Relaxed structures from a DFT study of a Si dangling bond (backed by two Si and one O) near the interface of ZrO2/SiO2 on Si(001)

They can include metastable forms and reference structures, such as a clean host or a free molecule. Learned potentials proposed many of the starting structures, and made any amorphous part.

A periodic cell (H3O130Si122Zr33, charge -1), relaxed in r2SCAN:
288
Lattice="10.8885 0 0 0 10.8885 0 1.0815 -0.3679 38.1182" pbc="T T T"
Si 4.177 9.465 0.048
O 2.847 2.742 0.157
O 8.325 8.101 0.219
Si 4.03 3.858 0.317
Si 9.456 9.265 0.313
Si 2.011 7.063 0.403
Si 1.619 1.698 0.454
Si 7.161 7.003 0.543
Si 7.514 1.804 0.605
Si 9.18 3.585 0.642
Si 2.9 10.868 1.549
Si 0.248 8.151 1.579
Si 5.667 2.774 1.681
Si 3.038 5.477 1.748
Si 5.548 8.283 1.669
Si 8.471 0.018 1.753
Si 8.291 5.398 1.82
Si 0.112 2.756 1.868
Si 4.245 1.352 2.966
Si 9.778 6.798 3.02
Si 1.557 9.56 2.992
Si 6.998 9.55 3.038
Si 1.563 4.161 3.084
Si 4.372 6.841 3.118
Si 9.785 1.298 3.216
Si 6.921 4.104 3.182
Si 5.621 0.026 4.384
Si 2.932 2.734 4.38
Si 2.915 8.195 4.384
Si 8.389 8.175 4.377
Si 8.346 2.707 4.462
Si 0.214 5.492 4.456
Si 5.634 5.478 4.542
Si 0.262 10.831 4.501
Si 1.605 1.374 5.798
Si 6.971 1.358 5.794
Si 4.247 4.083 5.813
Si 9.732 4.094 5.794
Si 7.053 6.838 5.817
Si 1.572 6.854 5.79
Si 4.281 9.544 5.773
Si 9.729 9.502 5.806
Si 8.355 -0.002 7.13
Si 0.214 2.728 7.149
Si 2.907 5.476 7.148
Si 2.949 0.02 7.174
Si 5.632 2.731 7.153
Si 8.389 5.454 7.181
Si 0.203 8.163 7.175
Si 5.658 8.194 7.153
Si 4.312 1.38 8.543
Si 9.712 1.363 8.494
Si 1.559 4.119 8.511
Si 6.995 4.084 8.516
Si 4.29 6.812 8.51
Si 1.567 9.531 8.517
Si 7.022 9.549 8.525
Si 9.743 6.811 8.556
Si 5.689 0.026 9.894
Si 11.052 -0.019 9.851
Si 8.344 2.709 9.874
Si 2.951 2.786 9.859
Si 5.644 5.448 9.883
Si 11.095 5.445 9.908
Si 2.947 8.182 9.879
Si 8.364 8.18 9.901
Si 1.557 1.383 11.1
Si 9.68 4.086 11.224
Si 1.581 6.822 11.245
Si 6.986 6.816 11.249
Si 4.349 9.537 11.227
Si 7.024 1.361 11.313
Si 4.314 4.106 11.298
Si 9.702 9.539 11.293
Si 2.961 0.088 12.432
Si 11.057 2.658 12.466
Si 2.961 5.514 12.636
Si 8.335 5.462 12.607
Si 11.105 8.176 12.609
Si 8.326 -0.036 12.727
Si 5.674 2.731 12.688
Si 5.676 8.181 12.662
Si 1.526 4.041 13.75
Si 1.663 9.61 13.78
Si 4.275 1.313 13.964
Si 9.78 1.328 13.966
Si 9.728 6.817 13.967
Si 7.009 4.121 14.067
Si 4.251 6.916 14.082
Si 6.998 9.483 14.188
Si 2.621 2.516 15.105
Si 10.933 5.185 15.109
Si 0.555 0.187 15.2
Si 8.725 2.972 15.232
Si 3.274 8.771 15.252
Si 5.088 10.4 15.274
Si 5.848 5.766 15.352
Si 8.236 7.849 15.496
O 1.565 1.391 15.659
O 9.841 4.088 15.728
O 7.056 6.767 15.815
H 0.833 5.813 16.194
O 3.058 3.325 16.451
O 8.175 2.203 16.571
O 11.193 10.25 16.604
H 5.358 -0.058 16.678
O 2.483 8.645 16.723
O 5.112 5.41 16.768
O 8.904 8.108 16.989
Si 1.281 9.362 17.568
Si 2.588 3.387 17.996
O 6.479 3.566 17.964
O 10.024 5.928 18.034
Si 7.865 2.735 18.065
O 1.067 3.991 18.115
Si 5.308 4.662 18.175
Si 9.778 7.52 18.232
O 11.22 8.255 18.27
O 2.66 1.908 18.622
O 9.23 3.489 18.558
O 3.822 4.213 18.683
Si 10.505 4.514 18.684
O 1.97 10.261 18.726
O 7.469 1.525 19.037
O 5.924 5.596 19.35
Si 2.062 0.755 19.565
O 8.998 7.762 19.666
O 11.45 1.252 19.957
O 6.639 10.115 20.045
Si 7.531 0.572 20.325
O 10.743 4.768 20.258
O 9.119 0.252 20.522
O 2.943 0.57 20.906
Si 6.382 5.215 20.859
Si 10.389 1.025 21.131
O 7.834 4.569 21.12
Si 9.202 8.019 21.261
Zr 5.97 8.83 21.377
O 5.305 4.163 21.503
O 6.365 6.679 21.575
O 10.396 8.965 21.605
O 7.072 1.236 21.717
O 3.269 5.757 21.75
O 10.031 2.418 21.946
Zr 9.734 4.477 21.873
O 4.12 8.239 21.96
O 9.334 6.617 22.124
O 7.864 8.612 22.082
O 2.876 3.142 22.216
Si 3.914 4.364 22.268
O 1.533 7.653 22.261
O 11.042 0.283 22.42
Si 3.013 7.174 22.471
O 5.329 10.328 22.654
Zr 3.179 1.022 22.827
O 11.312 4.815 23.215
Zr 0.677 9.219 23.205
Zr 7.594 6.651 23.403
O 2.569 9.955 23.375
Zr 6.592 0.868 23.625
O 4.904 1.974 23.692
O 1.625 1.803 23.825
O 3.872 4.589 23.924
O 6.478 5.026 23.928
O 8.87 4.88 24.008
Zr 10.441 1.536 24.063
O 8.423 2.003 24.093
O 3.346 7.199 24.138
O 5.889 7.636 24.124
Zr 1.867 3.824 24.238
Zr 4.43 9.211 24.238
Zr 10.434 6.021 24.838
O 11.466 7.834 24.788
O 8.734 7.465 24.874
O 10.645 10.603 24.851
O 6.255 10.15 24.972
Zr 7.53 3.63 25.147
Zr 5.039 5.944 25.096
O 3.737 0.309 25.185
O 11 3.091 25.347
O 1.392 5.468 25.57
O 6.601 1.682 25.654
Zr 4.551 2.208 25.851
O 2.724 3.025 25.999
O 5.603 4.02 26.054
Zr 2.144 7.306 26.147
O 3.734 8.748 26.152
O 6.712 6.276 26.447
O 3.768 6.019 26.644
O 8.602 9.771 26.632
O 9.79 6.002 26.717
Zr 6.802 -0.227 26.877
Zr 8.305 7.596 26.896
Zr 10.522 10.409 26.932
O 1.487 0.785 27.004
O 1.301 9.126 27.017
Zr 3.046 10.459 27.048
O 8.014 3.753 27.05
O 9.938 1.464 27.155
Zr 0.95 2.736 27.263
O 4.735 0.872 27.48
O 6.486 8.832 27.708
Zr 6.514 4.91 28.035
O 9.992 7.969 28.137
O 1.884 6.853 28.2
O 7.291 1.127 28.333
O 10.411 3.935 28.338
O 2.271 3.752 28.459
Zr 8.915 2.486 28.57
O 4.922 3.652 28.59
Zr 3.371 5.464 28.656
O 8.037 6.196 28.69
Zr 9.977 5.883 28.908
O 5.223 6.386 29.004
O 2.833 9.661 29.023
O 10.63 10.346 29.041
Zr 0.859 8.527 29.151
Zr 5.622 1.863 29.386
O 0.88 1.886 29.528
O 7.317 3.468 29.573
Zr 5.783 8.331 29.572
O 5.426 10.508 29.853
O 3.722 1.504 30.039
O 11.06 6.978 30.286
Zr 2.34 2.965 30.384
O 9.254 1.863 30.472
O 2.868 5.114 30.537
O 7.401 8.208 30.57
Zr 3.602 10.356 30.715
Zr 10.898 0.493 30.787
O 9.566 4.665 30.924
O 4.443 8.486 31.104
O 0.984 9.39 31.064
O 5.852 2.504 31.433
Zr 7.932 3.258 31.606
O 1.954 0.899 31.799
O 1.057 3.691 31.875
Si 7.714 8.414 32.146
O 3.529 3.398 32.242
Si 10.585 4.522 32.164
O 7.07 4.958 32.262
O 9.184 7.873 32.404
Zr 11.185 7.917 32.371
O 9.877 0.069 32.48
O 2.431 7.232 32.469
O 7.452 9.962 32.509
Si 4.841 2.607 32.714
Zr 2.537 5.197 32.682
O 7.82 1.708 32.825
O 11.235 5.846 32.807
O 3.181 9.855 32.907
O 6.521 7.596 32.972
Si 8.405 0.243 33.136
O 4.263 1.123 33.071
Si 2.743 0.502 33.194
O 4.74 5.952 33.187
Zr 4.082 7.986 33.232
O 9.762 3.622 33.273
Si 6.388 5.946 33.314
O 5.445 3.318 34.047
O 11.191 8.744 34.166
O 1.915 0.802 34.508
O 2.408 5.204 34.635
O 7.2 5.824 34.715
O 8.264 0.068 34.751
Si 9.985 3.451 34.942
O 3.386 7.599 35.046
O 11.51 2.895 35.273
O 8.785 2.514 35.436
O 9.243 7.476 35.44
O 3.488 2.547 35.513
O 9.642 4.924 35.495
Si 5.116 2.8 35.585
Si 10.732 8.15 35.598
O 6.207 1.578 35.713
Si 1.957 1.963 35.659
Si 8.484 6.065 35.702
Si 2.407 6.44 35.686
Si 7.814 1.244 35.773
O 11.792 6.979 35.937
O 5.438 3.808 36.822
O 10.797 9.231 36.828
O 1.873 1.267 37.111
O 2.825 5.856 37.134
O 7.861 5.995 37.19
O 8.183 0.799 37.263
H 10.73 3.626 37.419
O 4.069 7.889 38.049

A periodic cell (H3O130Si122Zr33, charge -1), relaxed in r2SCAN:
288
Lattice="10.8885 0 0 0 10.8885 0 1.0815 -0.3679 38.1182" pbc="T T T"
O 2.842 2.792 0.099
O 8.372 8.089 0.162
Si 4.047 3.882 0.303
Si 9.483 9.273 0.302
Si 1.579 1.814 0.427
Si 2.011 7.046 0.393
Si 7.257 6.961 0.516
Si 7.515 1.802 0.611
Si 9.178 3.578 0.649
Si 3.722 9.041 1.137
Si 2.759 0.148 1.642
Si 0.275 8.165 1.573
Si 8.489 0.019 1.743
Si 5.672 2.786 1.674
Si 3.058 5.486 1.748
Si 8.321 5.383 1.838
Si 5.714 8.144 1.794
Si 0.096 2.786 1.891
Si 4.262 1.395 3.005
Si 9.798 6.812 3.028
Si 1.556 9.558 3.019
Si 1.579 4.173 3.097
Si 7.051 9.573 3.09
Si 9.781 1.299 3.233
Si 6.921 4.103 3.195
Si 4.379 6.804 3.172
Si 5.62 0.026 4.408
Si 2.923 2.74 4.412
Si 2.93 8.212 4.371
Si 8.409 8.166 4.41
Si 8.348 2.712 4.452
Si 0.23 5.505 4.471
Si 0.221 10.836 4.536
Si 5.643 5.429 4.587
Si 1.59 1.37 5.815
Si 6.981 1.366 5.802
Si 9.736 4.095 5.792
Si 7.056 6.826 5.833
Si 1.592 6.87 5.803
Si 4.278 9.539 5.792
Si 9.72 9.5 5.848
Si 4.245 4.062 5.855
Si 8.347 -0.006 7.149
Si 2.945 0.019 7.182
Si 0.21 2.729 7.156
Si 5.633 2.717 7.175
Si 8.394 5.447 7.188
Si 2.905 5.472 7.163
Si 0.208 8.159 7.19
Si 5.661 8.189 7.16
Si 9.709 1.363 8.502
Si 1.555 4.117 8.52
Si 6.997 4.08 8.525
Si 4.29 6.81 8.518
Si 1.568 9.53 8.526
Si 7.014 9.546 8.538
Si 4.307 1.371 8.558
Si 9.743 6.808 8.563
Si 5.679 0.016 9.908
Si 11.049 -0.02 9.857
Si 8.342 2.706 9.883
Si 2.947 2.783 9.866
Si 5.644 5.445 9.889
Si 11.093 5.445 9.917
Si 2.946 8.18 9.886
Si 8.362 8.177 9.906
Si 1.555 1.379 11.108
Si 9.679 4.084 11.229
Si 4.342 9.53 11.241
Si 7.019 1.356 11.32
Si 4.311 4.103 11.303
Si 1.58 6.821 11.253
Si 6.984 6.815 11.255
Si 9.699 9.537 11.299
Si 2.957 0.084 12.442
Si 11.055 2.655 12.47
Si 2.959 5.512 12.641
Si 8.333 5.46 12.61
Si 11.103 8.174 12.615
Si 8.323 -0.039 12.733
Si 5.67 2.728 12.693
Si 5.673 8.177 12.67
Si 1.523 4.039 13.752
Si 1.658 9.608 13.789
Si 4.272 1.311 13.97
Si 9.777 1.327 13.97
Si 9.725 6.815 13.971
Si 7.007 4.12 14.068
Si 4.248 6.914 14.087
Si 6.994 9.481 14.193
Si 2.618 2.514 15.106
Si 10.931 5.184 15.111
Si 0.551 0.187 15.206
Si 8.723 2.974 15.231
Si 3.271 8.769 15.257
Si 5.084 10.397 15.28
Si 5.845 5.765 15.352
Si 8.231 7.847 15.496
O 1.562 1.391 15.666
O 9.84 4.087 15.733
O 7.053 6.764 15.822
H 0.831 5.812 16.197
O 3.057 3.327 16.451
O 8.168 2.206 16.571
O 11.19 10.25 16.612
H 5.356 -0.06 16.683
O 2.479 8.641 16.729
O 5.106 5.407 16.767
O 8.901 8.11 16.99
Si 1.277 9.359 17.571
Si 2.585 3.387 17.994
O 6.475 3.57 17.974
O 10.019 5.927 18.033
Si 7.861 2.737 18.064
O 1.064 3.989 18.116
Si 5.302 4.663 18.174
Si 9.774 7.519 18.23
O 11.216 8.252 18.275
O 2.66 1.906 18.618
O 9.226 3.487 18.562
O 3.818 4.213 18.686
Si 10.501 4.513 18.68
O 1.966 10.257 18.732
O 7.465 1.524 19.032
O 5.915 5.603 19.348
Si 2.059 0.756 19.56
O 8.992 7.76 19.664
O 11.448 1.258 19.952
O 6.638 10.115 20.039
Si 7.529 0.572 20.317
O 10.74 4.771 20.255
O 9.117 0.253 20.517
O 2.939 0.573 20.904
Si 6.375 5.217 20.855
Si 10.386 1.028 21.123
O 7.828 4.574 21.117
Si 9.196 8.02 21.257
Zr 5.965 8.83 21.367
O 5.299 4.164 21.499
O 6.356 6.68 21.573
O 10.388 8.969 21.602
O 7.07 1.236 21.71
O 3.263 5.759 21.745
O 10.026 2.42 21.941
Zr 9.728 4.48 21.865
O 4.115 8.242 21.96
O 9.33 6.619 22.122
O 7.857 8.612 22.078
O 2.867 3.145 22.211
Si 3.908 4.365 22.262
O 1.527 7.656 22.254
O 11.041 0.286 22.413
Si 3.006 7.176 22.465
O 5.327 10.328 22.645
Zr 3.172 1.025 22.821
O 11.305 4.82 23.209
Zr 0.672 9.223 23.198
Zr 7.587 6.652 23.396
O 2.563 9.957 23.37
Zr 6.587 0.87 23.615
O 4.9 1.978 23.682
O 1.618 1.807 23.821
O 3.867 4.59 23.919
O 6.471 5.027 23.922
O 8.863 4.883 24.004
Zr 10.435 1.54 24.052
O 8.417 2.007 24.086
O 3.338 7.199 24.133
O 5.882 7.637 24.121
Zr 1.859 3.828 24.229
Zr 4.425 9.211 24.227
Zr 10.428 6.026 24.828
O 11.46 7.839 24.782
O 10.637 10.607 24.843
O 8.728 7.471 24.866
O 6.248 10.153 24.965
Zr 7.525 3.633 25.139
Zr 5.032 5.946 25.089
O 3.729 0.315 25.175
O 10.991 3.096 25.338
O 6.595 1.685 25.646
O 1.385 5.472 25.564
Zr 4.544 2.214 25.838
O 2.716 3.031 25.993
O 5.598 4.024 26.05
Zr 2.137 7.311 26.139
O 3.726 8.753 26.143
O 6.706 6.281 26.439
O 3.761 6.023 26.638
O 8.594 9.778 26.624
O 9.783 6.007 26.709
Zr 6.793 -0.22 26.867
Zr 8.298 7.603 26.885
Zr 10.514 10.414 26.922
O 1.478 0.791 26.995
O 8.009 3.758 27.044
O 1.294 9.132 27.009
Zr 3.039 10.466 27.034
O 9.93 1.469 27.146
Zr 0.942 2.742 27.25
O 4.729 0.878 27.47
O 6.479 8.836 27.696
Zr 6.508 4.915 28.025
O 9.986 7.977 28.126
O 1.877 6.859 28.194
O 7.285 1.132 28.325
O 10.405 3.94 28.329
O 2.262 3.757 28.451
Zr 8.909 2.491 28.56
O 4.914 3.661 28.585
Zr 3.364 5.469 28.646
O 8.029 6.204 28.682
Zr 9.969 5.889 28.895
O 5.216 6.392 28.997
O 2.821 9.67 29.013
O 10.62 10.353 29.034
Zr 0.85 8.534 29.141
Zr 5.616 1.871 29.371
O 0.871 1.89 29.522
O 7.309 3.473 29.563
Zr 5.781 8.335 29.558
O 5.421 10.511 29.841
O 3.717 1.509 30.028
O 11.049 6.984 30.277
Zr 2.334 2.967 30.372
O 9.244 1.868 30.466
O 2.864 5.115 30.529
O 7.399 8.225 30.561
Zr 3.597 10.362 30.699
Zr 10.889 0.498 30.779
O 9.557 4.669 30.909
O 4.433 8.488 31.086
O 0.971 9.395 31.057
O 5.845 2.513 31.422
Zr 7.924 3.263 31.594
O 1.951 0.903 31.789
O 1.047 3.693 31.862
Si 10.575 4.526 32.148
Si 7.706 8.425 32.137
O 3.519 3.398 32.239
O 7.07 4.968 32.252
O 2.418 7.232 32.449
O 9.173 7.879 32.402
Zr 11.174 7.921 32.358
O 9.869 0.081 32.478
O 7.444 9.97 32.513
Si 4.838 2.613 32.704
Zr 2.524 5.197 32.666
O 7.808 1.717 32.823
O 11.224 5.848 32.795
O 3.181 9.861 32.896
O 6.51 7.606 32.958
Si 8.397 0.254 33.133
O 4.264 1.129 33.065
Si 2.743 0.508 33.18
O 4.736 5.954 33.172
Zr 4.071 7.984 33.2
O 9.749 3.625 33.256
Si 6.383 5.955 33.3
O 5.452 3.327 34.034
O 11.192 8.754 34.151
O 1.919 0.815 34.497
O 2.404 5.213 34.618
O 7.198 5.845 34.703
O 8.255 0.084 34.751
Si 9.98 3.464 34.922
O 3.386 7.61 35.026
O 11.507 2.914 35.243
O 8.784 2.53 35.437
O 9.244 7.495 35.43
O 3.488 2.571 35.492
O 9.647 4.941 35.467
Si 1.956 1.992 35.63
Si 5.118 2.821 35.574
Si 10.738 8.167 35.587
O 6.197 1.585 35.71
Si 8.49 6.079 35.68
Si 2.408 6.451 35.666
Si 7.811 1.264 35.772
O 11.793 6.99 35.923
O 5.458 3.832 36.804
O 10.817 9.251 36.815
O 1.856 1.31 37.089
O 2.829 5.862 37.111
O 7.878 5.993 37.175
O 8.162 0.806 37.263
H 10.735 3.64 37.432
O 4.122 7.87 37.973

A periodic cell (H3O130Si122Zr33, net moment 1 μB), relaxed in r2SCAN:
288
Lattice="10.8885 0 0 0 10.8885 0 1.0815 -0.3679 38.1182" pbc="T T T"
O 2.851 2.739 0.161
O 8.32 8.114 0.223
Si 4.035 3.859 0.304
Si 9.458 9.275 0.296
Si 1.588 1.744 0.434
Si 1.999 7.048 0.408
Si 7.201 6.974 0.52
Si 4.106 9.399 0.468
Si 7.51 1.802 0.588
Si 9.18 3.583 0.628
Si 2.815 0.067 1.642
Si 0.239 8.152 1.572
Si 8.48 0.026 1.742
Si 5.673 2.784 1.673
Si 3.031 5.463 1.746
Si 8.306 5.387 1.823
Si 5.637 8.195 1.774
Si 0.099 2.769 1.877
Si 4.271 1.383 3
Si 9.782 6.797 3.026
Si 1.526 9.534 3.027
Si 1.56 4.16 3.096
Si 7.033 9.579 3.075
Si 9.783 1.299 3.221
Si 6.925 4.104 3.184
Si 4.342 6.802 3.158
Si 5.626 0.031 4.411
Si 2.926 2.741 4.403
Si 2.913 8.194 4.412
Si 8.401 8.169 4.398
Si 8.348 2.709 4.468
Si 0.214 5.493 4.468
Si 0.251 10.839 4.524
Si 5.643 5.464 4.564
Si 1.604 1.374 5.817
Si 6.979 1.366 5.812
Si 4.248 4.081 5.834
Si 9.732 4.095 5.804
Si 1.567 6.85 5.811
Si 7.055 6.838 5.834
Si 4.283 9.546 5.793
Si 9.73 9.501 5.828
Si 8.357 0 7.147
Si 2.948 0.021 7.191
Si 0.211 2.731 7.163
Si 5.634 2.732 7.171
Si 2.907 5.475 7.166
Si 8.39 5.453 7.194
Si 5.659 8.193 7.168
Si 11.091 8.162 7.195
Si 9.713 1.364 8.509
Si 1.558 4.118 8.525
Si 6.996 4.086 8.531
Si 4.291 6.812 8.525
Si 1.567 9.531 8.533
Si 7.023 9.549 8.539
Si 4.311 1.381 8.558
Si 9.742 6.81 8.571
Si 5.69 0.027 9.905
Si 11.053 -0.018 9.865
Si 8.344 2.71 9.887
Si 2.951 2.787 9.872
Si 5.645 5.448 9.897
Si 11.094 5.445 9.921
Si 2.947 8.182 9.892
Si 8.364 8.179 9.914
Si 1.557 1.384 11.112
Si 9.68 4.087 11.235
Si 4.349 9.538 11.236
Si 7.023 1.362 11.325
Si 4.314 4.107 11.31
Si 1.581 6.822 11.256
Si 6.986 6.817 11.262
Si 9.702 9.54 11.305
Si 2.963 0.089 12.441
Si 11.056 2.658 12.475
Si 2.96 5.516 12.645
Si 8.335 5.462 12.618
Si 11.105 8.176 12.618
Si 8.325 -0.036 12.737
Si 5.674 2.731 12.699
Si 5.676 8.184 12.671
Si 1.525 4.043 13.755
Si 1.664 9.611 13.786
Si 4.274 1.313 13.974
Si 9.779 1.328 13.972
Si 9.729 6.818 13.976
Si 7.008 4.122 14.076
Si 4.25 6.919 14.088
Si 6.996 9.485 14.197
Si 2.62 2.518 15.111
Si 10.935 5.186 15.117
Si 0.553 0.186 15.206
Si 8.724 2.971 15.239
Si 3.272 8.771 15.261
Si 5.087 10.4 15.284
Si 5.843 5.768 15.358
Si 8.235 7.85 15.503
O 1.563 1.392 15.657
O 9.842 4.088 15.726
O 7.055 6.767 15.811
H 0.839 5.815 16.197
O 3.055 3.333 16.449
O 8.175 2.199 16.572
O 11.191 10.245 16.603
H 5.361 -0.055 16.685
O 2.478 8.641 16.724
O 5.1 5.419 16.768
O 8.903 8.111 16.99
Si 1.277 9.359 17.573
O 6.476 3.576 17.942
Si 2.584 3.39 17.997
O 10.021 5.927 18.023
Si 7.858 2.74 18.065
O 1.063 3.992 18.111
Si 5.304 4.665 18.174
Si 9.775 7.518 18.235
O 11.216 8.252 18.271
O 2.66 1.906 18.61
O 9.225 3.491 18.553
O 3.82 4.214 18.683
Si 10.501 4.516 18.683
O 1.968 10.262 18.723
O 7.45 1.536 19.036
O 5.923 5.597 19.346
Si 2.061 0.758 19.56
O 8.991 7.756 19.664
O 11.45 1.259 19.948
O 6.637 10.117 20.034
Si 7.528 0.573 20.317
O 10.739 4.775 20.253
O 9.118 0.258 20.499
O 2.943 0.573 20.899
Si 6.376 5.217 20.857
Si 10.385 1.03 21.118
O 7.829 4.573 21.116
Si 9.195 8.02 21.258
Zr 5.964 8.834 21.367
O 5.3 4.163 21.498
O 6.356 6.681 21.571
O 10.389 8.969 21.594
O 7.075 1.232 21.713
O 3.265 5.758 21.745
O 10.025 2.421 21.936
Zr 9.727 4.48 21.868
O 4.116 8.242 21.965
O 9.329 6.62 22.124
O 7.856 8.615 22.076
O 2.868 3.144 22.209
Si 3.908 4.365 22.262
O 1.528 7.656 22.252
O 11.036 0.286 22.408
Si 3.006 7.175 22.466
O 5.325 10.33 22.645
Zr 3.172 1.025 22.82
O 11.305 4.82 23.208
Zr 0.671 9.222 23.193
Zr 7.584 6.652 23.397
O 2.561 9.959 23.368
Zr 6.587 0.87 23.617
O 4.899 1.977 23.684
O 1.618 1.807 23.819
O 3.867 4.588 23.919
O 6.47 5.027 23.926
Zr 10.434 1.541 24.047
O 8.863 4.882 24.003
O 8.416 2.009 24.087
O 3.336 7.197 24.134
O 5.881 7.636 24.123
Zr 1.859 3.828 24.228
Zr 4.423 9.21 24.226
Zr 10.427 6.025 24.827
O 11.459 7.838 24.78
O 10.636 10.609 24.841
O 8.726 7.469 24.867
O 6.247 10.152 24.964
Zr 7.526 3.633 25.14
Zr 5.03 5.945 25.091
O 3.727 0.314 25.177
O 10.991 3.095 25.337
O 6.594 1.684 25.648
O 1.383 5.471 25.565
Zr 4.544 2.215 25.837
O 2.715 3.03 25.993
O 5.597 4.023 26.054
Zr 2.135 7.311 26.137
O 3.724 8.752 26.142
O 6.703 6.28 26.443
O 3.759 6.022 26.642
O 8.595 9.776 26.625
O 9.78 6.004 26.709
Zr 6.796 -0.221 26.864
Zr 8.297 7.6 26.884
Zr 10.515 10.416 26.917
O 1.477 0.792 27
O 8.005 3.755 27.048
O 1.291 9.131 27.009
Zr 3.038 10.466 27.031
O 9.93 1.47 27.147
Zr 0.94 2.743 27.246
O 4.724 0.881 27.473
O 6.479 8.834 27.697
Zr 6.504 4.914 28.026
O 9.983 7.97 28.131
O 1.868 6.854 28.195
O 7.281 1.129 28.327
O 10.402 3.937 28.335
O 2.258 3.756 28.455
Zr 8.905 2.489 28.558
O 4.91 3.658 28.59
Zr 3.359 5.469 28.646
O 8.029 6.197 28.686
Zr 9.968 5.887 28.893
O 5.211 6.391 29.001
O 2.821 9.661 29.011
O 10.619 10.35 29.034
Zr 0.848 8.532 29.137
Zr 5.611 1.868 29.369
O 0.868 1.888 29.531
O 7.304 3.466 29.568
Zr 5.781 8.333 29.553
O 5.414 10.504 29.84
O 3.714 1.505 30.038
O 11.044 6.985 30.286
Zr 2.332 2.965 30.374
O 9.238 1.862 30.469
O 2.858 5.117 30.537
O 7.397 8.218 30.562
Zr 3.589 10.357 30.694
Zr 10.884 0.495 30.775
O 9.555 4.66 30.924
O 4.434 8.484 31.092
O 0.977 9.392 31.057
O 5.846 2.5 31.43
Zr 7.922 3.254 31.589
O 1.948 0.9 31.797
O 1.05 3.691 31.875
Si 7.704 8.423 32.135
O 3.52 3.398 32.244
Si 10.577 4.521 32.158
O 7.069 4.958 32.261
Zr 11.17 7.915 32.344
O 9.17 7.88 32.413
O 9.869 0.07 32.48
O 2.418 7.23 32.457
O 7.437 9.969 32.51
Si 4.835 2.608 32.706
Zr 2.523 5.195 32.665
O 7.814 1.718 32.839
O 11.224 5.846 32.806
O 3.183 9.858 32.901
O 6.51 7.602 32.962
Si 8.396 0.248 33.127
O 4.257 1.132 33.09
Si 2.74 0.502 33.183
O 4.735 5.951 33.179
Zr 4.076 7.985 33.184
O 9.759 3.621 33.276
Si 6.381 5.951 33.299
O 5.443 3.322 34.044
O 11.197 8.739 34.155
O 1.915 0.802 34.505
O 2.412 5.22 34.631
O 7.195 5.838 34.708
O 8.254 0.07 34.75
Si 9.98 3.454 34.931
O 3.401 7.628 35.038
O 11.505 2.9 35.278
O 8.787 2.519 35.456
O 3.483 2.554 35.527
O 9.64 4.925 35.5
O 9.25 7.479 35.451
Si 1.951 1.97 35.639
Si 5.111 2.805 35.571
Si 10.743 8.153 35.582
O 6.196 1.578 35.723
Si 8.485 6.068 35.681
Si 2.424 6.467 35.66
Si 7.809 1.251 35.76
O 11.808 6.995 35.956
O 5.437 3.811 36.818
O 10.795 9.239 36.819
O 1.861 1.274 37.102
O 2.864 5.894 37.117
O 7.857 6.001 37.179
O 8.158 0.788 37.259
H 10.75 3.639 37.419
O 4.101 7.894 38.109
